Relaxed structures from a DFT study of an O vacancy near the interface of amorphous HfO2 on monolayer WSe2

They can include metastable forms and reference structures, such as a clean host or a free molecule. Learned potentials proposed many of the starting structures, and made any amorphous part.

A periodic cell (H16Hf100O207Se64W32), relaxed in HSE06+D3(BJ):
419
Lattice="13.1978 11.4296 0 -13.1978 11.4296 0 0 0 20.1295" pbc="T T T"
Se -4.551 6.417 1.542
Se -6.216 14.961 1.543
Se 6.978 14.96 1.548
Se -4.545 17.848 1.545
Se -2.87 3.527 1.556
Se 0.393 3.529 1.587
Se 3.657 3.51 1.611
Se -1.24 6.395 1.567
Se 2.025 6.406 1.601
Se 5.293 6.398 1.568
Se -9.552 9.29 1.627
Se -6.198 9.28 1.575
Se -2.884 9.269 1.576
Se 0.394 9.26 1.598
Se 3.652 9.297 1.616
Se 7.012 9.281 1.573
Se 10.318 9.266 1.578
Se -11.176 12.097 1.629
Se -7.882 12.132 1.612
Se -4.534 12.111 1.555
Se -1.237 12.115 1.598
Se 2.024 12.102 1.63
Se 5.32 12.131 1.613
Se 8.665 12.108 1.555
Se 11.96 12.109 1.595
Se 3.656 14.939 1.621
Se -2.868 14.959 1.56
Se 0.394 14.962 1.597
Se -1.234 17.822 1.582
Se 2.023 17.832 1.615
Se 5.286 17.824 1.578
Se 0.395 20.683 1.607
W -1.257 2.585 3.243
W -6.206 5.448 3.179
W -2.9 5.442 3.195
W 0.375 5.439 3.237
W 3.662 5.432 3.231
W -7.87 8.325 3.208
W -4.548 8.316 3.206
W -1.257 8.293 3.233
W 5.332 8.328 3.199
W 8.653 8.317 3.21
W -6.188 11.183 3.22
W -2.9 11.168 3.233
W 7.012 11.181 3.222
W 10.299 11.166 3.235
W -7.857 14.043 3.24
W -4.543 14.023 3.192
W -1.258 14.015 3.25
W 5.342 14.039 3.247
W 8.656 14.022 3.191
W -6.205 16.878 3.175
W -2.899 16.871 3.201
W 3.661 16.858 3.245
W -1.257 19.722 3.243
W 2.02 2.575 3.269
W 2.035 8.308 3.259
W -12.815 11.15 3.278
W -9.518 11.169 3.284
W 0.384 11.15 3.277
W 3.682 11.169 3.282
W 2.02 14.003 3.277
W 0.376 16.866 3.254
W 2.033 19.735 3.273
Se -4.559 6.395 4.829
Se 5.342 6.407 4.81
Se -6.168 14.997 4.837
Se 7.034 14.994 4.838
Se -4.562 17.823 4.831
Se 5.345 17.835 4.821
Se 3.673 3.541 4.895
Se -2.92 3.554 4.865
Se 0.37 3.55 4.906
Se -1.279 6.388 4.885
Se 2.017 6.389 4.884
Se -9.493 9.248 4.916
Se 0.377 9.235 4.915
Se 3.706 9.245 4.907
Se -6.202 9.264 4.857
Se -2.91 9.254 4.881
Se 6.995 9.262 4.857
Se 10.287 9.256 4.888
Se -11.17 12.107 4.938
Se -7.82 12.145 4.902
Se -4.546 12.137 4.873
Se -1.272 12.115 4.912
Se 2.029 12.102 4.939
Se 5.379 12.14 4.905
Se 8.653 12.137 4.874
Se 11.927 12.119 4.911
Se -2.925 14.983 4.87
Se 0.368 14.974 4.918
Se 3.674 14.964 4.905
Se -1.282 17.817 4.897
Se 2.017 17.817 4.899
Se 0.375 20.669 4.924
H 5.813 6.648 7.039
H -7.366 6.676 7.056
H 2.826 5.698 7.169
H 2.85 17.149 7.158
H -4.699 7.05 7.33
O -7.742 14.859 7.273
O 5.468 14.865 7.265
H -4.7 18.436 7.317
H 0.377 0.34 7.548
H 0.395 11.769 7.538
O 3.539 6.08 7.691
O 0.163 10.84 7.69
O 3.553 17.526 7.695
O 0.144 22.274 7.71
O 0.961 2.089 7.769
O -2.201 2.49 7.833
O 0.962 13.496 7.77
O -2.232 13.96 7.801
O -7.049 6.323 7.896
O 6.133 6.303 7.881
O -4.781 7.73 8.007
O 8.413 7.692 7.987
Hf -7.237 13.153 8.097
Hf 5.975 13.162 8.101
O -10.365 9.373 8.194
O 2.83 9.389 8.193
O -9.17 12.383 8.271
O 4.041 12.396 8.283
O -5.233 12.788 8.449
O -0.09 5.043 8.479
O 7.98 12.778 8.457
O -0.098 16.441 8.504
Hf -0.493 3.172 8.615
O 1.061 7.662 8.552
Hf -0.503 14.558 8.612
O 1.056 19.088 8.552
Hf 4.995 4.706 8.729
Hf 5.011 16.144 8.723
O -1.246 8.623 8.919
O -7.162 11.139 8.939
O 6.043 11.146 8.933
O -1.254 20.039 8.901
O -2.505 6.379 9.04
O -2.507 17.792 9.039
Hf 3.016 7.525 9.105
Hf 0.678 9.64 9.098
Hf -10.792 13.317 9.083
Hf 2.411 13.321 9.09
O 3.19 15.226 9.133
Hf 3.004 18.948 9.118
Hf 0.653 21.063 9.113
O 3.174 3.799 9.158
Hf -3.174 8.239 9.331
O -8.182 8.523 9.339
O 5.026 8.537 9.304
Hf -9.117 10.476 9.282
Hf 4.092 10.482 9.282
Hf -3.274 13.464 9.327
Hf -3.178 19.653 9.305
Hf 9.933 13.441 9.354
Hf -6.355 7.489 9.493
Hf 6.834 7.469 9.466
Hf -0.443 6.685 9.565
O -4.424 15.183 9.608
O 8.784 15.163 9.622
Hf -0.446 18.097 9.559
O -3.332 11.243 9.693
O 9.873 11.211 9.726
O -7.392 14.308 9.717
O 5.835 14.348 9.701
O 8.124 9.178 9.834
O -11.086 11.395 9.802
O 2.123 11.395 9.82
O -5.065 9.202 9.87
Hf -5.391 11.231 9.883
Hf 7.82 11.211 9.872
O 0.84 2.896 10.232
O 4.123 6.088 10.193
O -1.384 12.766 10.163
O 0.864 14.356 10.224
O -6.697 16.888 10.171
O 6.496 16.931 10.188
O 4.084 17.466 10.216
O -1.463 1.325 10.303
O -1.883 3.635 10.32
O -1.905 15.048 10.328
Hf -3.26 5.177 10.605
O 1.661 6.208 10.612
O 2.272 9.017 10.62
Hf -3.263 16.595 10.612
O 1.649 17.664 10.614
O 2.262 20.464 10.62
O -4.376 7.037 10.74
O -4.393 18.438 10.721
O -0.136 10.56 10.905
O -0.141 22 10.917
Hf 2.351 4.322 11.023
Hf 7.312 14.744 11.035
Hf -5.897 14.759 11.02
Hf 2.382 15.782 11.002
O -4.844 12.884 11.082
O 8.373 12.866 11.092
O -10.004 13.535 11.123
O 3.201 13.563 11.117
O -0.054 8.002 11.199
O -2.688 8.995 11.23
O -0.07 19.441 11.189
O -2.701 20.396 11.208
O -8.889 10.768 11.342
O 4.316 10.754 11.344
Hf -2.018 11.134 11.267
O -1.615 6.064 11.4
Hf 11.16 11.087 11.355
O -1.611 17.484 11.39
O 6.401 7.836 11.556
O -6.8 7.855 11.587
O -6.108 10.518 11.704
O 7.089 10.483 11.684
Hf -0.573 2.611 11.81
Hf -11.501 10.989 11.827
Hf 1.684 10.953 11.843
Hf -0.544 14.071 11.781
Hf 5.242 6.067 11.892
Hf 5.235 17.502 11.901
O -4.347 4.348 12.12
Hf 1.745 7.706 12.131
Hf 8.468 8.728 12.056
Hf -4.73 8.778 12.088
O -4.32 15.7 12.139
Hf 1.722 19.16 12.127
O 6.283 13.328 12.296
O 0.867 4.181 12.391
O 3.772 4.684 12.374
Hf -8.793 12.712 12.432
Hf 4.381 12.703 12.419
O -6.871 13.381 12.395
O 0.893 15.636 12.384
O 3.774 16.117 12.392
O 3.847 7.797 12.469
O -6.845 15.89 12.512
O 6.343 15.876 12.523
O 3.824 19.237 12.469
Hf -7.909 9.38 12.607
Hf 5.304 9.358 12.596
O -2.003 12.712 12.595
O 0.757 1.219 12.652
Hf -1.477 7.644 12.665
O 0.729 12.636 12.656
Hf -1.489 19.061 12.658
O 11.266 12.638 12.77
O -3.821 10.647 12.899
O 9.38 10.647 12.883
Hf 7.638 11.945 13.116
Hf -5.512 11.984 13.147
O 1.392 9.445 13.171
O 1.36 20.918 13.165
O -1.458 3.691 13.313
O -10.246 11.602 13.338
O 2.936 11.593 13.334
O -1.407 15.114 13.32
O -3.451 19.439 13.487
O 0.451 7.004 13.554
O -3.442 8.081 13.55
O -7.605 11.292 13.61
O 5.607 11.281 13.611
O 0.444 18.476 13.574
O -6.045 8.945 13.715
O 7.177 8.901 13.684
O -1.213 9.452 13.739
O -1.286 20.923 13.678
O 8.559 13.68 13.784
Hf -5.345 15.579 13.932
Hf 7.855 15.658 13.935
O -9.516 13.903 13.979
O 3.681 13.894 13.98
Hf -0.019 5.009 14.103
O -5.216 6.224 14.139
O 5.265 6.294 14.063
Hf 0.023 16.441 14.123
O -5.204 17.586 14.12
O -1.757 17.592 14.14
O 5.239 17.736 14.071
O -1.782 6.191 14.153
Hf -2.68 13.797 14.184
Hf -2.675 2.384 14.267
Hf 4.299 4.352 14.42
Hf 4.285 15.774 14.424
Hf -11.33 12.965 14.453
Hf 1.86 12.95 14.456
O 2.739 5.598 14.605
O -8.393 9.009 14.629
O 4.859 8.984 14.618
O 2.707 17.017 14.606
O 0.637 3.084 14.824
Hf -2.894 9.957 14.779
Hf 10.238 10.02 14.782
O 0.676 14.537 14.844
Hf 6.67 7.514 15.077
Hf -6.578 7.554 15.086
Hf 0.395 9.342 15.127
O 7.691 11.35 15.101
O -5.55 11.496 15.121
O -2.75 12.01 15.11
O -6.953 15.245 15.078
O 6.241 15.285 15.068
O -3.615 15.61 15.122
Hf -3.442 17.891 15.146
Hf 0.34 20.844 15.058
O -3.592 4.255 15.154
Hf -3.455 6.485 15.194
Hf 3.556 7.292 15.257
O 10.202 12.069 15.31
Hf 3.496 18.72 15.253
O -11.973 11.245 15.44
O 1.221 11.239 15.443
Hf 5.639 10.726 15.558
Hf -7.6 10.779 15.56
O 2.215 8.671 15.778
O 2.04 20.005 15.771
O -3.026 19.76 15.923
O -2.965 8.297 16.01
O -1.269 21.748 16.016
O -1.722 2.581 16.122
O -0.071 5.142 16.111
O -1.234 10.196 16.141
O -1.725 14.029 16.09
O -0.056 16.599 16.15
O -8.02 7.129 16.418
O 5.241 7.101 16.416
O -5.218 18.281 16.444
O 2.264 2.088 16.47
O 4.223 3.978 16.526
O -5.262 6.944 16.46
O 2.287 13.495 16.469
O 4.23 15.399 16.529
O -6.569 9.419 16.622
O 6.69 9.361 16.602
O 6.083 12.562 16.642
O -0.035 7.867 16.656
O -7.163 12.574 16.704
O -9.209 11.102 16.815
O 4.034 11.075 16.811
O -0.323 19.445 16.838
Hf 0.213 3.212 16.893
Hf 8.307 12.197 16.93
O -5.101 14.298 16.941
O 8.13 14.275 16.873
Hf 0.219 14.634 16.901
O -3.649 10.635 16.968
Hf -1.795 12.001 17.033
Hf -4.97 12.214 17.005
O -3.095 5.826 17.144
O 3.005 6.587 17.08
Hf -7.028 14.834 17.093
Hf 6.193 14.796 17.057
O -2.98 17.218 17.053
O 2.939 18.02 17.077
O 9.617 10.587 17.158
Hf 11.381 11.992 17.15
Hf -3.119 15.121 17.245
Hf -3.111 3.723 17.299
Hf -11.278 11.591 17.408
Hf 1.944 11.568 17.397
O 0.066 1.184 17.603
O 0.067 12.6 17.567
Hf -0.764 6.19 17.821
Hf 1.748 8.008 17.821
Hf 1.653 19.427 17.83
Hf -2.392 20.318 17.784
Hf -2.613 8.993 17.88
O -3.254 13.062 17.925
Hf -0.839 17.523 17.896
O 9.956 13.102 18.009
O 6.446 16.57 18.003
Hf 3.186 3.138 18.077
O -1.3 4.151 18.137
Hf 3.204 14.527 18.073
O -6.738 16.572 18.053
Hf 4.764 6.479 18.238
O -1.309 15.504 18.166
Hf 4.698 17.889 18.22
Hf -5.08 6.406 18.313
O 1.387 9.94 18.283
Hf -5.014 17.868 18.326
O 1.379 21.379 18.295
O 1.398 3.783 18.353
Hf 5.088 11.923 18.418
Hf -8.166 11.952 18.449
O 1.412 15.173 18.363
O 7.319 11.479 18.537
O 8.876 8.375 18.606
Hf -6.248 9.413 18.593
Hf 7.094 9.431 18.553
O -5.918 11.457 18.601
O 5.224 13.998 18.648
O -4.414 8.407 18.679
O 11.746 10.52 18.7
O -1.653 10.64 18.74
O -8.006 14.021 18.677
O -1.844 7.513 18.824
O 3.118 12.547 18.78
O -10.118 12.581 18.789
O 0.816 6.631 18.862
O -6.792 7.466 18.928
O 6.488 7.492 18.922
O -4.175 16.019 18.935
O 0.779 18.036 18.875
O -1.961 18.798 18.909
H -0.507 21.826 18.89
O -4.243 4.559 18.957
O 3.655 8.081 18.956
H -0.738 10.502 19.019
O 3.564 19.48 18.955
O 3.623 4.979 19.143
O 3.609 16.378 19.142
H 2.712 5.31 19.234
H -9.159 8.884 19.188
H 4.16 8.91 19.168
O -8.025 10.103 19.193
O 5.28 10.093 19.176
H 2.69 16.683 19.244
H -4.705 15.447 19.498
H 8.434 15.408 19.52
